Relaxed structures from a DFT study of the intrinsic stacking fault on (111) in a random zinc-blende GaAs0.5Sb0.5 alloy

They can include metastable forms and reference structures, such as a clean host or a free molecule. Learned potentials proposed many of the starting structures, and made any amorphous part.

The alloy (36 As, 72 Ga and 36 Sb atoms), relaxed in r2SCAN:
144
Lattice="12.5188 -7.2277 0 0 14.4554 0 2.0865 1.2046 20.4758" pbc="T T T"
Ga 8.188 -2.309 0.263
Ga 8.236 4.734 0.328
Ga 4.121 12.053 0.292
Ga 6.236 1.191 0.406
Ga 10.467 8.444 0.397
Ga 1.976 8.503 0.359
Ga 6.223 8.619 0.37
Ga 12.57 -2.277 0.515
Ga 10.413 1.1 0.475
Ga 4.292 4.756 0.495
Ga 0.101 11.945 0.499
Ga 2.226 1.124 0.573
Sb 8.359 -2.323 2.877
As 6.21 1.241 2.91
Sb 8.326 4.727 2.929
Sb 4.112 12.101 2.949
As 12.601 -2.39 3.001
As 10.455 1.192 2.962
As 4.146 4.717 2.988
As 12.56 4.773 2.987
Sb 2.02 8.411 2.997
Sb 6.227 8.432 2.98
Sb 10.523 8.447 2.997
As 2.142 1.205 3.059
Ga 10.57 -1.155 3.735
Ga 8.327 2.228 3.716
Ga 10.532 5.93 3.739
Ga 12.675 -4.744 3.84
Ga 6.248 -1.053 3.763
Ga 6.137 5.916 3.771
Ga 8.363 9.684 3.828
Ga 4.193 2.382 3.882
Ga 12.422 2.455 3.9
Ga 2.129 5.915 3.872
Ga 4.12 9.66 3.948
Ga 1.967 13.312 3.901
As 12.651 -4.806 6.348
Sb 6.197 -1.175 6.397
Sb 10.521 -1.2 6.376
As 4.11 2.408 6.426
Sb 8.336 2.371 6.359
As 12.588 2.425 6.408
As 2.117 6 6.397
Sb 6.144 6.025 6.386
Sb 10.536 6.014 6.377
As 4.061 9.63 6.421
Sb 8.351 9.683 6.444
As 2.037 13.262 6.398
Ga 4.025 11.999 7.126
Ga 12.665 -2.481 7.185
Ga 2.093 1.176 7.246
Ga 10.576 1.276 7.24
Ga 8.334 4.858 7.196
Ga 2.059 8.383 7.249
Ga 6.118 8.509 7.235
Ga 10.604 8.522 7.195
Ga 6.129 1.276 7.331
Ga 4.049 4.747 7.321
Ga 12.643 4.742 7.31
Ga 8.362 -2.331 7.391
Sb 12.56 -2.442 9.83
As 2.111 1.199 9.775
As 6.201 1.212 9.804
As 4.113 4.769 9.83
Sb 8.317 4.805 9.817
As 12.609 4.792 9.808
As 2.048 8.415 9.795
Sb 10.482 8.451 9.839
Sb 4.134 12.071 9.75
As 8.339 -2.361 9.877
Sb 10.464 1.223 9.867
Sb 6.191 8.421 9.866
Ga 6.302 -1.143 10.595
Ga 8.224 2.346 10.636
Ga 4.152 2.377 10.587
Ga 10.562 5.925 10.615
Ga 4.015 9.618 10.639
Ga 2.026 13.335 10.627
Ga 10.38 -1.256 10.73
Ga 12.63 2.476 10.746
Ga 6.124 5.923 10.74
Ga 2.155 6.076 10.681
Ga 8.31 9.75 10.743
Ga 12.667 -4.89 10.752
As 12.51 -4.781 13.218
Sb 6.321 -1.225 13.234
As 10.49 -1.235 13.193
Sb 4.153 2.446 13.225
As 12.555 2.401 13.244
As 2.057 6.039 13.152
As 6.19 5.997 13.223
Sb 10.469 6.034 13.235
As 8.357 9.653 13.218
Sb 8.369 2.407 13.259
Sb 4.149 9.585 13.257
Sb 2.061 13.256 13.278
Ga 10.438 -3.611 13.941
Ga 12.535 0.013 13.927
Ga 8.228 7.256 13.916
Ga 1.966 3.705 13.961
Ga 4.114 7.086 14.02
Ga 8.5 -0.069 14.09
Ga 6.343 10.771 14.149
Ga 4.209 -0.001 14.217
Ga 10.545 3.561 14.164
Ga 6.268 3.706 14.189
Ga 12.523 7.388 14.169
Ga 2.01 10.766 14.209
Sb 10.417 -3.623 16.577
Sb 12.503 0.096 16.585
Sb 2.124 3.568 16.578
Sb 4.159 7.236 16.642
Sb 8.35 7.188 16.553
As 12.573 7.179 16.622
As 6.21 10.872 16.642
As 4.18 -0.042 16.683
Sb 8.319 0.031 16.711
As 6.277 3.584 16.673
As 10.448 3.635 16.66
As 2.08 10.87 16.678
Ga 2.11 1.06 17.422
Ga 12.528 4.81 17.386
Ga 10.558 8.348 17.392
Ga 6.282 8.54 17.432
Ga 8.23 -2.464 17.533
Ga 12.551 -2.367 17.457
Ga 6.132 1.254 17.541
Ga 8.334 4.711 17.505
Ga 4.287 4.761 17.499
Ga 4.144 12.048 17.472
Ga 10.422 1.353 17.601
Ga 2.072 8.553 17.587
As 8.265 -2.336 19.989
As 6.279 1.198 20.045
As 8.325 4.734 20.013
Sb 12.535 4.764 20.02
Sb 10.396 8.444 20
Sb 6.236 8.451 20.049
As 4.176 12.038 19.98
Sb 12.509 -2.313 20.055
Sb 2.177 1.149 20.064
As 10.4 1.267 20.076
Sb 4.218 4.783 20.119
As 2.051 8.474 20.081

The alloy (36 As, 72 Ga and 36 Sb atoms), relaxed in r2SCAN:
144
Lattice="12.5188 -7.2277 0 0 14.4554 0 -2.0865 1.2046 20.4767" pbc="T T T"
Ga 8.193 -2.308 0.289
Ga 8.236 4.732 0.313
Ga 4.114 12.051 0.264
Ga 10.474 -6.007 0.388
Ga 6.242 1.19 0.41
Ga 1.972 8.51 0.365
Ga 6.216 8.616 0.376
Ga 10.404 1.098 0.462
Ga 4.294 4.762 0.501
Ga 0.035 4.944 0.503
Ga 0.093 11.951 0.52
Ga 2.204 1.123 0.575
Sb 4.109 -2.358 2.909
Sb 8.372 -2.323 2.913
As 6.226 1.237 2.913
As 10.446 1.188 2.946
Sb 8.328 4.727 2.912
Sb 10.538 -6.005 2.987
As 4.158 4.726 2.989
As 0.065 4.826 2.989
Sb 2.023 8.423 3.004
Sb 6.226 8.43 2.988
As 0.033 12.007 3.016
As 2.12 1.205 3.062
Ga 6.225 -1.067 3.75
Ga 8.343 2.242 3.73
Ga 10.509 5.947 3.742
Ga 8.376 -4.794 3.822
Ga 10.59 -1.139 3.763
Ga 4.187 2.371 3.831
Ga 2.106 5.905 3.828
Ga 6.162 5.916 3.792
Ga 1.995 -1.149 3.901
Ga 0.142 2.492 3.893
Ga -0.125 9.668 3.89
Ga 4.13 9.685 3.953
As 4.094 2.392 6.341
As 2.076 5.984 6.332
Sb 8.354 -4.798 6.434
Sb 6.157 -1.18 6.381
Sb 10.546 -1.178 6.414
As 0.105 2.433 6.429
Sb 8.353 2.387 6.386
Sb 6.185 6.021 6.416
Sb 10.499 6.029 6.381
As 0.022 9.618 6.386
As 4.064 9.662 6.43
As 2.084 13.248 6.399
Ga 2.06 8.365 7.124
Ga 2.099 1.166 7.22
Ga 6.119 1.291 7.239
Ga 4.027 4.736 7.157
Ga 6.106 8.522 7.243
Ga 0.121 11.969 7.152
Ga 10.577 -5.947 7.312
Ga 8.346 -2.327 7.257
Ga 0.145 4.765 7.308
Ga 8.355 4.84 7.343
Ga 4.043 11.995 7.299
Ga 10.543 1.277 7.377
As 2.07 1.177 9.733
As 10.497 -6.003 9.812
As 0.007 4.776 9.819
Sb 4.116 4.775 9.792
As 8.408 4.822 9.827
Sb 2.037 8.383 9.795
Sb 0.006 12.062 9.768
As 4.14 12.054 9.819
Sb 8.374 -2.396 9.879
Sb 6.255 1.228 9.865
As 10.429 1.226 9.872
Sb 6.255 8.456 9.874
Ga 2.156 -1.15 10.603
Ga 0.045 2.377 10.569
Ga 6.346 5.923 10.618
Ga 10.39 6.109 10.604
Ga 8.485 -4.877 10.719
Ga 6.159 -1.256 10.721
Ga 10.539 -1.144 10.672
Ga 4.034 2.335 10.661
Ga 8.44 2.492 10.737
Ga -0.094 9.616 10.661
Ga 1.976 5.926 10.77
Ga 4.099 9.743 10.761
As 10.417 -1.194 13.145
As 8.332 -4.783 13.194
Sb 2.161 -1.222 13.24
As 6.295 -1.232 13.187
Sb 0.005 2.448 13.211
As 8.372 2.4 13.235
As 2.027 6.004 13.246
Sb 6.279 6.029 13.238
As 4.167 9.658 13.231
Sb 4.186 2.408 13.279
Sb 10.416 6.027 13.26
Sb 0.004 9.581 13.274
Ga 6.261 -3.611 13.929
Ga 10.321 -3.534 13.938
Ga 8.361 0.006 13.904
Ga 4.056 7.265 13.938
Ga -0.054 7.083 14.034
Ga 4.326 -0.065 14.114
Ga 8.349 7.383 14.144
Ga 0.045 0.001 14.207
Ga 10.361 3.533 14.187
Ga 6.369 3.559 14.171
Ga 2.098 3.713 14.209
Ga 2.176 10.783 14.181
Sb 10.478 -3.663 16.564
Sb 8.336 0.095 16.568
Sb 4.184 7.191 16.57
As 8.403 7.177 16.603
Sb 6.247 10.83 16.565
Sb 4.149 0.032 16.73
As 2.107 3.587 16.686
As 6.28 3.633 16.666
As 10.431 3.64 16.662
Sb -0.008 7.236 16.652
As 2.044 10.879 16.666
As 0.014 14.415 16.675
Ga 8.38 -2.369 17.438
Ga 8.364 4.81 17.378
Ga 10.458 8.284 17.407
Ga 6.394 8.35 17.393
Ga 2.112 8.544 17.441
Ga 4.165 4.71 17.512
Ga 0.114 4.76 17.509
Ga 4.07 11.992 17.548
Ga -0.034 12.051 17.471
Ga 1.959 1.258 17.55
Ga 6.256 1.348 17.599
Ga 10.419 1.327 17.584
As 4.097 -2.337 20.001
Sb 8.325 -2.313 20.038
As 4.148 4.733 20.015
Sb 8.363 4.764 20.015
Sb 6.222 8.448 20.003
As -0.013 12.043 19.978
Sb -2.003 15.599 20.049
As 2.098 1.205 20.054
As 10.392 1.247 20.081
As 6.225 1.261 20.074
Sb 0.042 4.785 20.129
Sb 2.055 8.453 20.054

The alloy (36 As, 72 Ga and 36 Sb atoms), relaxed in r2SCAN:
144
Lattice="12.5188 -7.2277 0 0 14.4554 0 0 -2.4092 20.4752" pbc="T T T"
Ga 4.112 -2.407 0.279
Ga 8.194 -2.313 0.284
Ga 8.234 4.73 0.327
Ga 10.471 -6.008 0.404
Ga 6.243 1.188 0.408
Ga 1.975 8.507 0.383
Ga 6.219 8.617 0.354
Ga 10.408 1.097 0.464
Ga 4.296 4.758 0.496
Ga 0.042 4.941 0.498
Ga 0.103 11.945 0.504
Ga 2.21 1.113 0.574
Sb 4.1 -2.358 2.932
Sb 8.369 -2.326 2.906
As 6.222 1.239 2.909
As 10.453 1.194 2.947
Sb 8.324 4.729 2.929
Sb 10.531 -6.004 3.006
As 4.154 4.726 2.985
As 0.07 4.828 2.979
Sb 2.026 8.427 3.028
Sb 6.225 8.434 2.96
As 0.047 12.006 2.996
As 2.123 1.194 3.061
Ga 6.226 -1.064 3.742
Ga 10.592 -1.142 3.743
Ga 8.342 2.233 3.727
Ga 10.531 5.931 3.728
Ga 8.356 -4.794 3.828
Ga 4.181 2.373 3.827
Ga 2.107 5.902 3.839
Ga 6.147 5.934 3.783
Ga 1.978 -1.152 3.937
Ga 0.155 2.496 3.876
Ga 12.396 2.462 3.901
Ga 4.151 9.678 3.967
As 4.08 2.396 6.337
As 2.08 5.976 6.348
Sb 8.34 -4.797 6.443
Sb 6.16 -1.176 6.368
Sb 10.549 -1.181 6.388
As 0.129 2.443 6.403
Sb 8.358 2.378 6.377
Sb 6.159 6.044 6.407
Sb 10.527 6.014 6.361
As 4.102 9.647 6.446
As 0.032 9.658 6.404
As 2.052 -1.206 6.453
Ga 2.064 8.378 7.08
Ga 10.599 -5.945 7.197
Ga 6.101 1.3 7.215
Ga 4.037 4.724 7.186
Ga 8.343 4.863 7.234
Ga 4.039 -2.461 7.263
Ga 8.354 -2.319 7.25
Ga 2.099 1.178 7.264
Ga 10.569 1.267 7.347
Ga 0.132 4.762 7.309
Ga 0.101 11.98 7.319
Ga 6.132 8.505 7.362
Sb 2.059 8.442 9.721
Sb 10.488 -6.026 9.837
As 4.119 -2.437 9.758
As 2.069 1.165 9.796
Sb 6.205 1.206 9.832
As 10.516 1.214 9.833
As 0.001 4.803 9.827
Sb 4.104 4.765 9.834
As 0.053 12.031 9.818
Sb 8.364 -2.381 9.873
Sb 8.365 4.831 9.866
As 6.226 8.466 9.858
Ga 6.118 -1.269 10.619
Ga 2.101 -1.232 10.568
Ga 8.457 2.313 10.64
Ga 12.48 2.482 10.644
Ga 1.965 6.002 10.647
Ga 4.207 9.685 10.603
Ga 8.277 -4.871 10.712
Ga 10.551 -1.129 10.725
Ga 0.104 2.46 10.683
Ga 10.578 5.958 10.72
Ga 6.195 6.125 10.74
Ga 4.035 2.309 10.789
As 8.396 -4.851 13.18
As 12.501 -4.808 13.153
Sb 2.08 -1.162 13.211
Sb 6.273 -1.203 13.249
As 10.47 -1.214 13.229
As 6.257 6.04 13.216
As 10.422 6.062 13.195
Sb 4.232 9.615 13.239
As 4.102 2.385 13.259
Sb 8.373 2.415 13.253
Sb 12.505 2.408 13.288
Sb 2.077 5.973 13.263
Ga 12.403 -7.144 13.949
Ga 10.45 -3.604 13.909
Ga 6.139 3.649 13.933
Ga 8.347 7.229 13.928
Ga 2.025 3.477 14.036
Ga 6.412 -3.679 14.083
Ga 8.458 -0.062 14.162
Ga 12.446 -0.083 14.206
Ga 4.184 0.091 14.206
Ga 10.439 3.776 14.153
Ga 4.26 7.162 14.167
Ga 2.129 10.849 14.218
Sb 10.422 -3.513 16.573
Sb 0.042 -0.045 16.57
Sb 6.267 3.582 16.567
As 10.489 3.569 16.609
Sb 8.329 7.22 16.565
Sb 6.233 -3.576 16.706
As 4.194 -0.027 16.683
As 8.364 0.019 16.659
As 12.514 0.029 16.675
Sb 2.073 3.627 16.654
As 4.128 7.265 16.655
As 2.097 10.807 16.684
Ga 10.462 -5.98 17.44
Ga 10.444 1.2 17.381
Ga 8.479 4.739 17.393
Ga 4.194 4.932 17.44
Ga 0.022 11.904 17.415
Ga 4.048 -2.357 17.549
Ga 2.201 1.147 17.505
Ga 6.252 1.098 17.506
Ga 2.056 8.437 17.47
Ga 6.15 8.386 17.537
Ga 8.338 -2.266 17.597
Ga 12.505 -2.285 17.594
Sb 10.414 -5.933 20.039
As 6.238 1.116 20.012
Sb 10.448 1.149 20.019
Sb 8.313 4.829 20.003
As 2.082 8.42 19.976
As 6.181 8.508 19.993
As 4.19 -2.417 20.053
As 8.313 -2.357 20.073
As 12.483 -2.368 20.088
Sb 2.133 1.163 20.126
Sb 4.14 4.836 20.052
Sb 0.082 11.984 20.055

The alloy (36 As, 72 Ga and 36 Sb atoms), relaxed in r2SCAN:
144
Lattice="12.5188 -7.2277 0 0 14.4554 0 -2.0865 1.2046 20.4765" pbc="T T T"
Ga 8.189 -2.308 0.285
Ga 8.243 4.733 0.319
Ga 6.226 8.616 0.347
Ga 4.117 12.055 0.284
Ga 10.466 -6.015 0.427
Ga 10.415 1.099 0.448
Ga 6.239 1.185 0.428
Ga 1.973 8.508 0.391
Ga 4.286 4.756 0.503
Ga 0.049 4.945 0.509
Ga 0.1 11.942 0.518
Ga 2.213 1.125 0.557
Sb 4.103 -2.349 2.933
Sb 8.356 -2.319 2.906
As 6.213 1.233 2.934
As 10.459 1.193 2.929
Sb 8.33 4.729 2.92
Sb 10.518 -6.012 3.033
As 2.124 1.215 3.038
As 4.136 4.726 2.995
As 0.076 4.833 2.994
Sb 2.024 8.432 3.035
Sb 6.226 8.428 2.953
As 0.046 12 3.013
Ga 10.584 -1.141 3.725
Ga 8.349 2.229 3.699
Ga 8.342 -4.783 3.828
Ga 6.223 -1.07 3.782
Ga 6.145 5.919 3.756
Ga 10.53 5.919 3.756
Ga 1.981 -1.118 3.893
Ga 4.175 2.379 3.851
Ga 0.151 2.489 3.862
Ga 2.106 5.924 3.864
Ga -0.123 9.672 3.915
Ga 4.154 9.682 3.944
Sb 10.522 -1.198 6.35
Sb 8.37 2.368 6.326
Sb 8.323 -4.789 6.429
As 2.074 -1.17 6.371
Sb 6.165 -1.204 6.413
As 0.132 2.425 6.367
As 4.086 2.397 6.36
As 2.079 6.006 6.371
Sb 6.158 6.012 6.356
Sb 10.534 5.975 6.383
As 0.026 9.625 6.41
As 4.099 9.659 6.404
Ga 6.143 3.511 7.148
Ga 2.061 10.889 7.094
Ga 10.596 -3.682 7.182
Ga 0.126 0.075 7.233
Ga 2.108 3.659 7.242
Ga 8.351 7.176 7.191
Ga 4.018 7.3 7.173
Ga 8.349 -0.052 7.272
Ga 4.04 0.073 7.266
Ga 10.538 3.522 7.345
Ga 0.126 7.269 7.273
Ga 6.102 10.788 7.374
As 0.065 0.016 9.731
Sb 2.071 10.882 9.736
Sb 10.49 -3.631 9.815
As 4.109 0.025 9.775
Sb 6.256 3.542 9.774
As 2.079 3.598 9.757
As 10.485 3.59 9.835
As 0.04 7.219 9.797
Sb 8.404 7.222 9.814
Sb 4.106 7.25 9.824
Sb 8.357 0.007 9.89
As 6.193 10.875 9.882
Ga 2.073 -1.095 10.579
Ga 0.127 2.319 10.595
Ga 4.068 2.364 10.6
Ga 6.254 5.991 10.636
Ga 10.614 5.975 10.601
Ga -0.039 9.572 10.6
Ga 8.253 -4.742 10.712
Ga 6.125 -1.204 10.677
Ga 10.56 -1.165 10.693
Ga 1.985 5.932 10.708
Ga 8.454 2.495 10.773
Ga 4.191 9.714 10.766
As 8.277 -4.741 13.2
Sb 2.137 -1.224 13.23
As 6.282 -1.215 13.17
As 10.402 -1.196 13.171
Sb 0.006 2.429 13.24
Sb 4.193 2.421 13.243
As 2.024 5.99 13.217
Sb 0.004 9.565 13.238
As 4.177 9.647 13.25
As 8.37 2.408 13.274
Sb 6.254 6.042 13.26
Sb 10.458 6.011 13.267
Ga 10.306 -3.54 13.936
Ga 8.347 0.01 13.93
Ga 6.231 -3.58 13.97
Ga -0.052 7.072 14.022
Ga 4.033 7.261 13.974
Ga 4.308 -0.053 14.085
Ga 8.353 7.392 14.094
Ga 10.376 3.526 14.199
Ga 6.361 3.568 14.184
Ga 2.101 3.709 14.203
Ga 2.168 10.776 14.162
Ga 0.053 -0.005 14.261
Sb 10.467 -3.67 16.564
Sb 8.328 0.092 16.593
Sb -0.007 7.238 16.64
Sb 4.17 7.194 16.598
As 8.412 7.18 16.567
Sb 6.237 10.846 16.595
Sb 4.143 0.041 16.708
As 2.113 3.59 16.683
As 6.272 3.64 16.676
As 10.437 3.636 16.67
As 2.039 10.879 16.655
As 0.011 14.416 16.716
Ga 8.366 4.817 17.366
Ga 6.403 8.348 17.375
Ga 10.447 8.285 17.423
Ga 8.382 -2.371 17.466
Ga 4.161 4.712 17.533
Ga 0.111 4.759 17.489
Ga 2.1 8.551 17.454
Ga -0.029 12.045 17.485
Ga 4.054 12.005 17.545
Ga 1.964 1.262 17.554
Ga 10.424 1.322 17.586
Ga 6.247 1.352 17.604
As 4.092 -2.33 19.996
As 4.151 4.729 20.036
Sb 8.37 4.767 20.005
Sb 6.235 8.442 19.988
As -0.002 12.035 19.99
Sb 8.332 -2.321 20.067
As 2.107 1.202 20.055
As 10.405 1.243 20.082
As 6.224 1.263 20.079
Sb 0.043 4.782 20.109
Sb 2.051 8.452 20.065
Sb -2.01 15.597 20.067

The alloy (36 As, 72 Ga and 36 Sb atoms), relaxed in r2SCAN:
144
Lattice="12.5188 -7.2277 0 0 14.4554 0 0 -2.4092 20.4788" pbc="T T T"
Ga 4.115 -2.398 0.273
Ga 8.181 -2.308 0.285
Ga 8.246 4.735 0.313
Ga 6.223 8.621 0.349
Ga 10.468 -6.012 0.423
Ga 6.239 1.19 0.423
Ga 1.973 8.508 0.387
Ga 10.409 1.103 0.456
Ga 4.287 4.759 0.503
Ga 0.05 4.942 0.504
Ga 0.098 11.946 0.522
Ga 2.215 1.129 0.562
Sb 4.098 -2.349 2.923
Sb 8.35 -2.329 2.908
As 6.216 1.236 2.932
As 10.451 1.19 2.937
Sb 8.342 4.724 2.913
Sb 10.527 -6.016 3.028
As 2.129 1.215 3.043
As 4.14 4.726 2.995
As 0.081 4.823 2.987
Sb 2.025 8.423 3.031
Sb 6.228 8.427 2.956
As 0.044 11.999 3.017
Ga 10.587 -1.153 3.703
Ga 8.343 2.235 3.722
Ga 6.158 5.913 3.742
Ga 8.353 -4.795 3.833
Ga 6.216 -1.067 3.77
Ga 10.531 5.924 3.766
Ga 1.978 -1.117 3.899
Ga 4.179 2.382 3.85
Ga 12.395 2.441 3.903
Ga 0.154 2.484 3.873
Ga 2.104 5.915 3.871
Ga 4.15 9.683 3.935
Sb 10.532 -1.207 6.318
Sb 6.172 6.001 6.339
Sb 8.342 -4.805 6.437
As 2.061 -1.161 6.38
Sb 6.156 -1.194 6.394
As 0.13 2.419 6.384
As 4.082 2.405 6.359
Sb 8.358 2.385 6.357
As 2.074 5.995 6.382
Sb 10.528 5.99 6.399
As 0.027 9.63 6.39
As 4.096 9.661 6.39
Ga 4.036 7.29 7.126
Ga 2.056 10.894 7.084
Ga 10.604 -3.673 7.198
Ga 8.364 -0.068 7.225
Ga 6.114 3.523 7.196
Ga 8.338 7.163 7.238
Ga 6.117 -3.667 7.324
Ga 0.114 0.079 7.281
Ga 4.031 0.088 7.257
Ga 10.556 3.536 7.34
Ga 2.105 3.638 7.272
Ga 0.114 7.28 7.252
Sb 2.062 10.884 9.724
As 6.214 -3.571 9.815
Sb 10.492 -3.598 9.836
As 0.052 0.024 9.796
As 4.101 0.04 9.761
Sb 8.371 -0.021 9.831
As 2.077 3.575 9.799
Sb 6.222 3.566 9.836
As 10.519 3.603 9.825
As 0.014 7.235 9.773
Sb 4.122 7.243 9.761
Sb 8.367 7.216 9.872
Ga 6.12 -1.198 10.581
Ga 2.091 -1.102 10.582
Ga 12.494 2.336 10.632
Ga 8.476 2.471 10.626
Ga 1.981 5.962 10.59
Ga 4.216 9.71 10.639
Ga 8.258 -4.717 10.701
Ga 0.091 2.337 10.676
Ga 4.062 2.334 10.716
Ga 10.584 5.974 10.673
Ga 10.563 -1.135 10.753
Ga 6.205 6.012 10.774
As 8.388 -4.813 13.183
As 12.486 -4.841 13.162
Sb 2.074 -1.157 13.232
Sb 6.273 -1.185 13.232
As 4.108 2.384 13.222
Sb 2.073 5.947 13.232
As 10.421 6.063 13.175
As 10.468 -1.219 13.26
Sb 8.371 2.45 13.255
Sb 12.505 2.378 13.289
As 6.254 6.016 13.253
Sb 4.239 9.606 13.272
Ga 10.452 -3.608 13.936
Ga 8.345 7.241 13.912
Ga 12.392 -7.159 13.982
Ga 2.024 3.452 14.014
Ga 6.129 3.637 13.974
Ga 6.409 -3.656 14.097
Ga 10.448 3.78 14.15
Ga 12.455 -0.103 14.216
Ga 8.457 -0.042 14.157
Ga 4.181 0.1 14.199
Ga 4.247 7.142 14.172
Ga 2.124 10.841 14.219
Sb 10.423 -3.522 16.597
Sb 0.031 -0.054 16.596
Sb 2.075 3.623 16.635
Sb 6.263 3.572 16.598
As 10.498 3.568 16.606
Sb 8.334 7.225 16.555
Sb 6.234 -3.569 16.715
As 4.199 -0.025 16.679
As 8.361 0.025 16.659
As 0.004 7.244 16.681
As 4.121 7.256 16.66
As 2.093 10.804 16.69
Ga 10.45 1.197 17.371
Ga 8.484 4.741 17.384
Ga 0.022 11.897 17.437
Ga 10.457 -5.984 17.471
Ga 4.045 -2.353 17.547
Ga 2.202 1.148 17.491
Ga 6.251 1.094 17.529
Ga 4.187 4.927 17.452
Ga 2.055 8.435 17.481
Ga 6.149 8.385 17.525
Ga 8.34 -2.259 17.603
Ga 12.512 -2.294 17.6
As 6.238 1.119 20.033
Sb 10.456 1.153 20.008
Sb 8.318 4.837 19.995
As 2.08 8.426 19.989
As 6.178 8.512 19.982
Sb 10.411 -5.93 20.07
As 4.19 -2.407 20.051
As 12.487 -2.368 20.093
As 8.309 -2.348 20.081
Sb 2.133 1.172 20.11
Sb 4.138 4.84 20.063
Sb 0.081 11.986 20.076

The alloy (36 As, 72 Ga and 36 Sb atoms), relaxed in r2SCAN:
144
Lattice="12.5188 -7.2277 0 0 14.4554 0 2.0865 1.2046 20.4774" pbc="T T T"
Ga 8.184 -2.307 0.297
Ga 8.241 4.732 0.314
Ga 6.214 8.622 0.342
Ga 4.112 12.053 0.272
Ga 6.235 1.19 0.424
Ga 10.467 8.436 0.433
Ga 1.978 8.503 0.386
Ga 12.568 -2.286 0.501
Ga 10.409 1.095 0.451
Ga 4.282 4.757 0.505
Ga 0.098 11.942 0.531
Ga 2.213 1.127 0.553
Sb 8.36 -2.321 2.917
As 6.216 1.242 2.931
As 10.457 1.188 2.933
Sb 8.34 4.729 2.915
Sb 6.223 8.438 2.95
Sb 4.102 12.105 2.923
As 12.603 -2.398 2.987
As 2.13 1.216 3.037
As 4.139 4.73 2.997
As 12.564 4.773 3.023
Sb 2.032 8.425 3.029
Sb 10.53 8.439 3.035
Ga 10.595 -1.148 3.726
Ga 8.35 2.234 3.71
Ga 6.154 5.925 3.734
Ga 6.22 -1.064 3.764
Ga 10.53 5.922 3.777
Ga 8.353 9.663 3.825
Ga 12.675 -4.738 3.865
Ga 4.175 2.384 3.853
Ga 12.402 2.438 3.899
Ga 2.105 5.921 3.877
Ga 1.982 13.337 3.892
Ga 4.147 9.685 3.951
Sb 10.54 -1.205 6.35
Sb 8.368 2.375 6.339
Sb 6.164 6.014 6.329
As 12.649 -4.802 6.374
Sb 6.158 -1.198 6.386
As 4.075 2.405 6.362
As 12.552 2.394 6.388
As 2.071 6.002 6.391
Sb 10.527 5.983 6.411
Sb 8.339 9.648 6.425
As 4.087 9.655 6.411
As 2.062 13.286 6.371
Ga 6.128 3.527 7.145
Ga 2.045 10.892 7.105
Ga 10.598 -3.685 7.201
Ga 8.356 -0.067 7.234
Ga 4.03 0.075 7.242
Ga 8.331 7.166 7.235
Ga 4.029 7.282 7.161
Ga 12.643 0.061 7.293
Ga 10.567 3.517 7.334
Ga 2.095 3.652 7.275
Ga 12.644 7.316 7.258
Ga 6.117 10.785 7.313
As 4.1 0.021 9.742
Sb 10.483 -3.622 9.841
Sb 8.362 -0.008 9.843
As 12.552 0.03 9.827
As 2.067 3.588 9.801
Sb 6.237 3.571 9.771
As 10.529 3.591 9.817
Sb 4.125 7.237 9.805
As 12.593 7.266 9.764
Sb 2.047 10.89 9.756
As 6.219 10.882 9.798
Sb 8.372 7.215 9.869
Ga 6.114 -1.214 10.582
Ga 4.083 2.337 10.603
Ga 8.469 2.498 10.622
Ga 10.62 5.975 10.578
Ga 4.224 9.729 10.632
Ga 2.086 13.368 10.605
Ga 12.614 -4.896 10.692
Ga 10.563 -1.148 10.706
Ga 12.486 2.364 10.741
Ga 1.984 5.958 10.678
Ga 8.236 9.73 10.728
Ga 6.227 5.981 10.772
As 12.492 -4.791 13.188
Sb 6.282 -1.243 13.236
As 10.519 -1.215 13.188
Sb 4.133 2.433 13.248
As 2.006 5.997 13.166
Sb 10.474 6.031 13.224
As 8.328 9.661 13.224
Sb 8.408 2.448 13.255
As 12.516 2.368 13.258
As 6.209 6.012 13.253
Sb 4.186 9.591 13.257
Sb 2.076 13.259 13.267
Ga 10.429 -3.604 13.916
Ga 8.244 7.268 13.95
Ga 8.492 -0.059 14.023
Ga 12.53 0.003 13.995
Ga 1.939 3.677 13.99
Ga 4.093 7.073 13.978
Ga 10.559 3.572 14.216
Ga 6.269 3.705 14.172
Ga 12.525 7.385 14.152
Ga 2.005 10.755 14.16
Ga 6.343 10.775 14.21
Ga 4.204 -0.005 14.258
Sb 10.415 -3.619 16.559
Sb 12.508 0.093 16.635
Sb 2.114 3.559 16.602
Sb 4.153 7.238 16.609
Sb 8.365 7.192 16.58
As 12.579 7.18 16.609
As 2.083 10.863 16.646
As 4.18 -0.042 16.714
Sb 8.315 0.038 16.665
As 6.284 3.583 16.661
As 10.457 3.646 16.697
As 6.217 10.875 16.684
Ga 2.103 1.053 17.439
Ga 12.548 4.814 17.386
Ga 10.573 8.357 17.396
Ga 6.275 8.531 17.432
Ga 8.242 -2.446 17.533
Ga 12.539 -2.378 17.482
Ga 6.14 1.257 17.541
Ga 8.331 4.712 17.521
Ga 4.29 4.764 17.479
Ga 4.134 12.041 17.481
Ga 10.408 1.348 17.602
Ga 2.085 8.559 17.594
As 8.267 -2.325 19.986
As 6.278 1.201 20.045
As 8.317 4.732 20.029
Sb 12.544 4.764 20.018
Sb 6.222 8.444 20.048
Sb 10.4 8.448 20.004
As 4.161 12.032 19.989
Sb 12.494 -2.326 20.079
Sb 2.162 1.138 20.078
As 10.387 1.26 20.08
Sb 4.217 4.784 20.101
As 2.057 8.474 20.087
